Relaxed crystal structures

La2N (R-3m), no spin, relaxed in r2SCAN:
{"group": "R-3m", "cell": {"a": 3.692, "c": 20.357}, "sites": [["La", "6c", 0, 0, 0.2644], ["N", "3a", 0, 0, 0]]}
